Relaxed structures from a DFT study of Cl on P's site in GaP (F-43m)

They can include metastable forms and reference structures, such as a clean host or a free molecule. Learned potentials proposed many of the starting structures, and made any amorphous part.

A periodic cell (ClGa256P255), relaxed in r2SCAN:
512
Lattice="0 0 -21.8077 0 -21.8077 0 -21.8077 0 0" pbc="T T T"
Ga -19.085 -19.08 -21.805
Ga -13.636 -19.08 -21.799
Ga -16.36 -16.353 -21.801
Ga -16.355 -10.907 -21.805
Ga -19.085 -8.185 -21.805
Ga -13.631 -8.181 -21.805
Ga -16.36 -5.458 -21.802
Ga -13.635 -2.73 -21.799
Ga -16.361 -0.001 -21.802
Ga -10.908 -0.003 -21.792
P -6.813 -20.44 -20.453
P -4.088 -17.712 -20.453
P -1.365 -14.986 -20.452
P -4.087 -1.363 -20.45
P -17.721 -20.442 -20.442
P -12.271 -20.439 -20.436
P -1.362 -20.442 -20.448
P -20.445 -17.713 -20.445
P -14.995 -17.712 -20.437
P -9.541 -17.715 -20.445
P -17.718 -14.986 -20.438
P -12.266 -14.99 -20.442
P -6.817 -14.99 -20.448
P -20.445 -12.264 -20.445
P -14.99 -12.266 -20.44
P -9.541 -12.266 -20.445
P -4.093 -12.266 -20.45
P -17.717 -9.545 -20.441
P -12.266 -9.543 -20.442
P -6.817 -9.543 -20.448
P -1.366 -9.545 -20.449
P -20.445 -6.819 -20.445
P -14.994 -6.822 -20.44
P -9.541 -6.819 -20.445
P -4.089 -6.822 -20.45
P -17.721 -4.092 -20.442
P -12.271 -4.096 -20.441
P -6.812 -4.096 -20.449
P -1.362 -4.092 -20.448
P -20.445 -1.363 -20.445
P -14.996 -1.363 -20.44
P -9.542 -1.371 -20.445
Ga -16.357 -19.078 -19.078
Ga -10.906 -19.073 -19.078
Ga -5.447 -19.08 -19.091
Ga 0.002 -19.08 -19.085
Ga -19.08 -16.352 -19.08
Ga -8.178 -16.353 -19.083
Ga -2.723 -16.353 -19.089
Ga -13.63 -16.348 -19.074
Ga -16.35 -13.627 -19.071
Ga -10.903 -13.626 -19.077
Ga -5.454 -13.628 -19.084
Ga 0.001 -13.628 -19.083
Ga -19.072 -10.909 -19.072
Ga -13.624 -10.906 -19.074
Ga -8.178 -10.904 -19.081
Ga -2.728 -10.907 -19.085
Ga -16.353 -8.187 -19.074
Ga -10.903 -8.181 -19.078
Ga -5.452 -8.181 -19.085
Ga 0.002 -8.185 -19.085
Ga -19.081 -5.458 -19.081
Ga -13.63 -5.461 -19.076
Ga -8.177 -5.456 -19.084
Ga -2.724 -5.458 -19.088
Ga -16.357 -2.729 -19.079
Ga -10.906 -2.73 -19.084
Ga -5.448 -2.73 -19.091
Ga 0.002 -2.73 -19.084
Ga -19.082 -0.001 -19.082
Ga -13.633 0.001 -19.078
Ga -8.175 -0.003 -19.098
Ga -2.722 -0.001 -19.088
P -9.544 -20.458 -17.737
P -20.442 -20.442 -17.721
P -14.994 -20.441 -17.716
P -4.084 -20.443 -17.728
P -17.716 -17.712 -17.716
P -12.265 -17.707 -17.709
P -6.812 -17.722 -17.727
P -1.359 -17.714 -17.724
P -20.439 -14.986 -17.718
P -14.983 -14.983 -17.703
P -9.539 -14.99 -17.715
P -4.086 -14.993 -17.725
P -17.696 -12.261 -17.696
P -12.261 -12.266 -17.708
P -6.815 -12.267 -17.716
P -1.364 -12.267 -17.719
P -20.441 -9.545 -17.717
P -14.984 -9.545 -17.707
P -9.538 -9.541 -17.714
P -4.088 -9.543 -17.72
P -17.717 -6.821 -17.717
P -12.265 -6.822 -17.711
P -6.812 -6.817 -17.72
P -1.359 -6.819 -17.724
P -20.442 -4.092 -17.721
P -14.994 -4.095 -17.718
P -9.539 -4.087 -17.726
P -4.083 -4.091 -17.728
P -17.719 -1.363 -17.718
P -12.27 -1.367 -17.723
P -6.81 -1.36 -17.735
P -1.359 -1.363 -17.724
Ga -19.079 -19.078 -16.357
Ga -13.63 -19.076 -16.354
Ga -8.171 -19.109 -16.385
Ga -2.718 -19.083 -16.365
Ga -21.801 -16.353 -16.36
Ga -5.443 -16.362 -16.366
Ga -16.351 -16.35 -16.351
Ga -8.178 -13.629 -16.351
Ga -2.725 -13.633 -16.358
Ga -21.805 -10.907 -16.355
Ga -5.453 -10.902 -16.356
Ga -19.074 -8.187 -16.352
Ga -8.176 -8.176 -16.352
Ga -2.722 -8.179 -16.361
Ga -21.802 -5.458 -16.359
Ga -16.353 -5.459 -16.353
Ga -10.902 -5.446 -16.363
Ga -5.448 -5.449 -16.364
Ga -19.079 -2.729 -16.357
Ga -13.632 -2.729 -16.358
Ga -8.175 -2.717 -16.372
Ga -2.719 -2.73 -16.364
Ga -21.803 -0.001 -16.36
Ga -16.356 0.001 -16.356
Ga -10.906 -0.005 -16.364
Ga -5.443 -0.005 -16.37
Ga -10.903 -16.341 -16.341
Ga -19.071 -13.627 -16.349
Ga -13.618 -13.623 -16.329
Ga -16.315 -10.91 -16.315
Ga -10.898 -10.9 -16.344
Ga -13.621 -8.19 -16.338
P -12.272 -20.454 -15.001
P -6.809 -20.458 -15.007
P -17.716 -20.441 -14.993
P -1.355 -20.443 -14.999
P -9.547 -17.766 -15.033
P -20.437 -17.712 -14.995
P -14.987 -17.711 -14.987
P -4.083 -17.725 -15
P -17.704 -14.983 -14.983
P -12.246 -14.968 -14.955
P -6.81 -15.005 -15.002
P -1.357 -14.993 -14.996
P -20.441 -12.266 -14.99
P -9.537 -12.267 -14.981
P -4.09 -12.269 -14.993
P -17.708 -9.545 -14.984
P -12.252 -9.545 -14.967
P -6.81 -9.54 -14.986
P -1.362 -9.543 -14.995
P -20.441 -6.822 -14.994
P -14.988 -6.818 -14.987
P -9.534 -6.796 -15.002
P -4.08 -6.81 -15.002
P -17.718 -4.095 -14.994
P -12.267 -4.088 -14.996
P -6.806 -4.069 -15.013
P -1.355 -4.091 -14.999
P -20.44 -1.363 -14.996
P -14.997 -1.367 -14.997
P -9.541 -1.364 -15.001
P -4.078 -1.362 -15.004
P -14.926 -12.25 -14.926
Ga -8.161 -16.438 -13.7
Ga -8.174 -5.418 -13.654
Ga -21.799 -19.08 -13.636
Ga -16.354 -19.076 -13.63
Ga -10.907 -19.102 -13.638
Ga -5.437 -19.106 -13.646
Ga -2.717 -16.362 -13.64
Ga -19.075 -16.348 -13.629
Ga -13.623 -16.345 -13.623
Ga -16.329 -13.623 -13.617
Ga -10.904 -13.577 -13.564
Ga -5.447 -13.639 -13.635
Ga 0.001 -13.628 -13.629
Ga -19.075 -10.906 -13.624
Ga -8.193 -10.889 -13.626
Ga -2.727 -10.902 -13.63
Ga -16.338 -8.19 -13.621
Ga -10.898 -8.153 -13.635
Ga -5.446 -8.164 -13.637
Ga 0.002 -8.181 -13.63
Ga -19.076 -5.461 -13.63
Ga -13.629 -5.448 -13.628
Ga -2.719 -5.449 -13.635
Ga -21.799 -2.73 -13.635
Ga -16.358 -2.729 -13.632
Ga -10.906 -2.723 -13.634
Ga -5.443 -2.718 -13.64
Ga -19.079 0.001 -13.633
Ga -13.636 -0.006 -13.635
Ga -8.174 -0.007 -13.64
Ga -2.713 -0.005 -13.64
Ga -13.508 -10.927 -13.507
P -9.55 -15.11 -12.357
P -15.001 -20.454 -12.272
P -9.54 -20.458 -12.274
P -4.075 -20.458 -12.274
P -20.437 -20.44 -12.27
P -6.799 -17.752 -12.283
P -17.71 -17.707 -12.265
P -12.274 -17.742 -12.274
P -1.356 -17.722 -12.271
P -20.442 -14.99 -12.266
P -4.081 -15.005 -12.272
P -17.708 -12.266 -12.261
P -6.827 -12.269 -12.255
P -1.366 -12.267 -12.268
P -20.443 -9.543 -12.266
P -14.968 -9.545 -12.251
P -9.496 -9.464 -12.284
P -4.096 -9.54 -12.273
P -17.711 -6.822 -12.265
P -12.265 -6.802 -12.264
P -1.363 -6.817 -12.27
P -6.777 -6.743 -12.305
P -20.441 -4.096 -12.27
P -14.996 -4.088 -12.267
P -9.541 -4.079 -12.271
P -4.069 -4.069 -12.277
P -17.723 -1.367 -12.27
P -12.271 -1.363 -12.271
P -6.81 -1.363 -12.273
P -1.348 -1.36 -12.273
P -14.955 -14.968 -12.246
P -12.05 -12.164 -12.05
Ga -7.954 -13.981 -11.129
Ga -8.123 -8.09 -10.959
Ga -19.078 -19.074 -10.905
Ga -13.638 -19.102 -10.907
Ga -8.168 -19.106 -10.914
Ga -2.697 -19.109 -10.912
Ga -10.901 -16.408 -10.901
Ga -5.383 -16.438 -10.922
Ga 0 -16.353 -10.905
Ga -16.342 -16.341 -10.903
Ga -19.078 -13.626 -10.903
Ga -13.565 -13.577 -10.904
Ga -2.732 -13.629 -10.904
Ga -16.344 -10.9 -10.898
Ga -5.457 -10.889 -10.889
Ga -0.002 -10.904 -10.904
Ga -19.079 -8.181 -10.902
Ga -13.635 -8.153 -10.897
Ga -2.731 -8.176 -10.907
Ga 0.001 -5.456 -10.906
Ga -16.363 -5.446 -10.901
Ga -10.9 -5.442 -10.9
Ga -5.429 -5.418 -10.909
Ga -19.085 -2.73 -10.906
Ga -13.635 -2.723 -10.905
Ga -8.175 -2.722 -10.908
Ga -2.71 -2.717 -10.908
Ga -21.792 -0.003 -10.907
Ga -16.364 -0.005 -10.905
Ga -10.906 -0.007 -10.905
Ga -5.443 -0.007 -10.909
Ga -10.504 -10.649 -10.503
P -6.799 -9.464 -9.587
P -17.737 -20.458 -9.543
P -12.274 -20.458 -9.54
P -6.809 -20.458 -9.542
P -1.346 -20.458 -9.539
P -15.033 -17.766 -9.547
P -9.542 -17.758 -9.541
P -4.05 -17.766 -9.536
P -20.445 -17.715 -9.541
P -12.357 -15.11 -9.55
P -6.726 -15.11 -9.533
P -17.716 -14.99 -9.539
P -1.367 -14.99 -9.544
Cl -9.541 -13.224 -9.542
P -20.445 -12.266 -9.541
P -14.981 -12.267 -9.537
P -4.102 -12.267 -9.546
P -17.715 -9.541 -9.537
P -12.284 -9.464 -9.495
P -1.368 -9.541 -9.545
P -20.445 -6.819 -9.541
P -15.002 -6.796 -9.533
P -9.542 -6.806 -9.541
P -4.081 -6.796 -9.549
P -17.726 -4.087 -9.539
P -12.271 -4.079 -9.54
P -6.812 -4.079 -9.542
P -1.357 -4.087 -9.544
P -20.445 -1.371 -9.541
P -15.002 -1.364 -9.54
P -9.542 -1.365 -9.541
P -4.081 -1.364 -9.542
Ga -8.58 -10.649 -8.579
Ga -16.386 -19.109 -8.171
Ga -10.915 -19.105 -8.168
Ga -5.445 -19.102 -8.176
Ga -0.005 -19.073 -8.177
Ga -19.083 -16.353 -8.177
Ga -13.7 -16.438 -8.161
Ga -8.182 -16.408 -8.182
Ga -2.741 -16.341 -8.18
Ga -16.351 -13.629 -8.178
Ga -5.519 -13.577 -8.179
Ga -0.005 -13.626 -8.179
Ga -19.081 -10.904 -8.178
Ga -13.626 -10.888 -8.193
Ga -2.739 -10.9 -8.185
Ga -16.352 -8.176 -8.176
Ga -5.448 -8.153 -8.185
Ga -0.004 -8.181 -8.18
Ga -19.084 -5.456 -8.176
Ga -13.654 -5.418 -8.173
Ga -8.183 -5.442 -8.182
Ga -2.72 -5.446 -8.181
Ga -16.373 -2.717 -8.175
Ga -10.908 -2.722 -8.174
Ga -5.448 -2.723 -8.177
Ga 0.002 -2.73 -8.177
Ga -19.098 -0.003 -8.175
Ga -13.64 -0.007 -8.174
Ga -8.177 -0.007 -8.177
Ga -2.719 -0.005 -8.177
Ga -10.96 -8.09 -8.123
Ga -11.129 -13.98 -7.954
P -7.032 -12.164 -7.032
P -15.008 -20.458 -6.809
P -9.543 -20.458 -6.809
P -4.082 -20.454 -6.81
P -20.454 -20.439 -6.812
P -12.284 -17.751 -6.799
P -17.727 -17.722 -6.812
P -6.809 -17.742 -6.808
P -1.374 -17.707 -6.817
P -20.448 -14.99 -6.817
P -15.002 -15.005 -6.81
P -4.128 -14.968 -6.836
P -17.717 -12.267 -6.815
P -12.256 -12.268 -6.827
P -1.375 -12.266 -6.822
P -20.448 -9.543 -6.817
P -14.987 -9.54 -6.809
P -9.587 -9.464 -6.799
P -4.115 -9.545 -6.831
P -17.72 -6.817 -6.812
P -6.818 -6.802 -6.818
P -1.372 -6.822 -6.817
P -12.306 -6.742 -6.777
P -20.449 -4.096 -6.812
P -15.014 -4.069 -6.805
P -9.542 -4.079 -6.811
P -4.087 -4.088 -6.816
P -17.736 -1.36 -6.81
P -12.273 -1.363 -6.809
P -6.812 -1.363 -6.812
P -1.36 -1.367 -6.813
P -9.533 -15.11 -6.726
Ga -5.575 -10.928 -5.575
Ga -2.729 -19.076 -5.453
Ga -5.46 -16.345 -5.459
Ga -0.009 -16.348 -5.453
Ga -19.084 -13.628 -5.453
Ga -8.179 -13.577 -5.518
Ga -2.754 -13.623 -5.465
Ga -16.356 -10.902 -5.453
Ga -10.889 -10.888 -5.456
Ga -0.008 -10.906 -5.458
Ga -19.085 -8.181 -5.452
Ga -2.745 -8.19 -5.462
Ga -0.007 -5.461 -5.452
Ga -5.455 -5.448 -5.454
Ga -2.725 -2.729 -5.451
Ga -19.092 -19.08 -5.446
Ga -13.646 -19.106 -5.437
Ga -8.176 -19.101 -5.445
Ga -16.366 -16.362 -5.443
Ga -10.922 -16.438 -5.383
Ga -13.636 -13.639 -5.447
Ga -13.638 -8.164 -5.445
Ga -8.185 -8.153 -5.447
Ga -16.364 -5.449 -5.447
Ga -10.909 -5.418 -5.428
Ga -19.091 -2.73 -5.448
Ga -13.64 -2.718 -5.442
Ga -8.177 -2.723 -5.448
Ga -16.37 -0.005 -5.443
Ga -10.909 -0.007 -5.443
Ga -5.447 -0.006 -5.447
Ga -0.005 0.001 -5.45
P -4.156 -12.25 -4.156
P -12.274 -20.458 -4.075
P -6.811 -20.454 -4.082
P -17.728 -20.443 -4.083
P -1.367 -20.441 -4.089
P -20.454 -17.712 -4.088
P -15 -17.725 -4.082
P -4.096 -17.711 -4.096
P -17.725 -14.993 -4.086
P -12.272 -15.005 -4.081
P -6.837 -14.968 -4.127
P -1.379 -14.983 -4.1
P -20.45 -12.266 -4.093
P -14.993 -12.269 -4.09
P -9.546 -12.267 -4.102
P -17.721 -9.543 -4.088
P -12.273 -9.54 -4.096
P -6.831 -9.545 -4.115
P -1.375 -9.545 -4.099
P -20.45 -6.822 -4.088
P -15.003 -6.81 -4.08
P -9.549 -6.796 -4.081
P -4.095 -6.818 -4.095
P -17.728 -4.091 -4.083
P -12.277 -4.069 -4.069
P -6.816 -4.088 -4.086
P -1.365 -4.095 -4.089
P -20.451 -1.363 -4.086
P -15.005 -1.362 -4.078
P -9.542 -1.364 -4.081
P -4.086 -1.367 -4.086
P -9.536 -17.766 -4.05
Ga -5.465 -13.623 -2.753
Ga -2.768 -10.91 -2.767
Ga -16.365 -19.083 -2.718
Ga -10.912 -19.109 -2.697
Ga -5.453 -19.076 -2.728
Ga -0.004 -19.078 -2.725
Ga -19.09 -16.353 -2.722
Ga -13.64 -16.362 -2.716
Ga -8.18 -16.341 -2.741
Ga -2.732 -16.35 -2.732
Ga -16.358 -13.633 -2.725
Ga -10.905 -13.629 -2.732
Ga -0.012 -13.627 -2.733
Ga -19.085 -10.907 -2.728
Ga -13.63 -10.902 -2.727
Ga -8.185 -10.9 -2.738
Ga -16.361 -8.179 -2.721
Ga -10.907 -8.176 -2.73
Ga -5.462 -8.19 -2.745
Ga -0.009 -8.187 -2.73
Ga -19.089 -5.458 -2.723
Ga -2.73 -5.459 -2.73
Ga -13.635 -5.449 -2.719
Ga -8.181 -5.446 -2.72
Ga -16.364 -2.73 -2.719
Ga -10.908 -2.717 -2.71
Ga -5.451 -2.729 -2.724
Ga -0.004 -2.729 -2.725
Ga -19.088 -0.001 -2.722
Ga -13.64 -0.005 -2.712
Ga -8.178 -0.005 -2.719
Ga -2.727 0.001 -2.726
P -20.449 -20.442 -1.362
P -14.999 -20.443 -1.354
P -4.089 -20.441 -1.366
P -17.724 -17.714 -1.358
P -12.271 -17.722 -1.356
P -6.818 -17.707 -1.373
P -1.367 -17.712 -1.367
P -20.452 -14.986 -1.365
P -14.997 -14.993 -1.357
P -9.544 -14.99 -1.367
P -4.1 -14.983 -1.379
P -17.719 -12.267 -1.363
P -12.268 -12.267 -1.366
P -6.822 -12.266 -1.375
P -1.387 -12.261 -1.386
P -20.449 -9.545 -1.365
P -14.995 -9.543 -1.362
P -9.545 -9.541 -1.368
P -4.099 -9.545 -1.375
P -17.724 -6.819 -1.358
P -12.271 -6.817 -1.362
P -6.818 -6.822 -1.371
P -1.366 -6.821 -1.366
P -20.448 -4.092 -1.362
P -15 -4.091 -1.355
P -9.544 -4.087 -1.356
P -4.089 -4.095 -1.365
P -17.724 -1.363 -1.358
P -6.813 -1.367 -1.36
P -1.364 -1.363 -1.364
P -9.54 -20.458 -1.345
P -12.273 -1.36 -1.347
Ga -8.177 -19.074 -0.004
Ga -2.726 -19.078 -0.004
Ga -10.905 -16.353 0
Ga -0.003 -16.352 -0.002
Ga -5.453 -16.348 -0.008
Ga -19.084 -13.628 0.001
Ga -13.629 -13.628 0.002
Ga -8.18 -13.626 -0.005
Ga -2.733 -13.627 -0.011
Ga -10.905 -10.904 -0.001
Ga -5.459 -10.906 -0.008
Ga -0.011 -10.909 -0.011
Ga -8.18 -8.18 -0.004
Ga -2.731 -8.187 -0.009
Ga -10.906 -5.456 0.002
Ga -5.453 -5.461 -0.006
Ga -0.002 -5.458 -0.002
Ga -19.085 -2.73 0.002
Ga -8.177 -2.73 0.002
Ga -2.726 -2.729 -0.004
Ga -5.45 0.001 -0.004
Ga -0.001 -0.001 -0.001
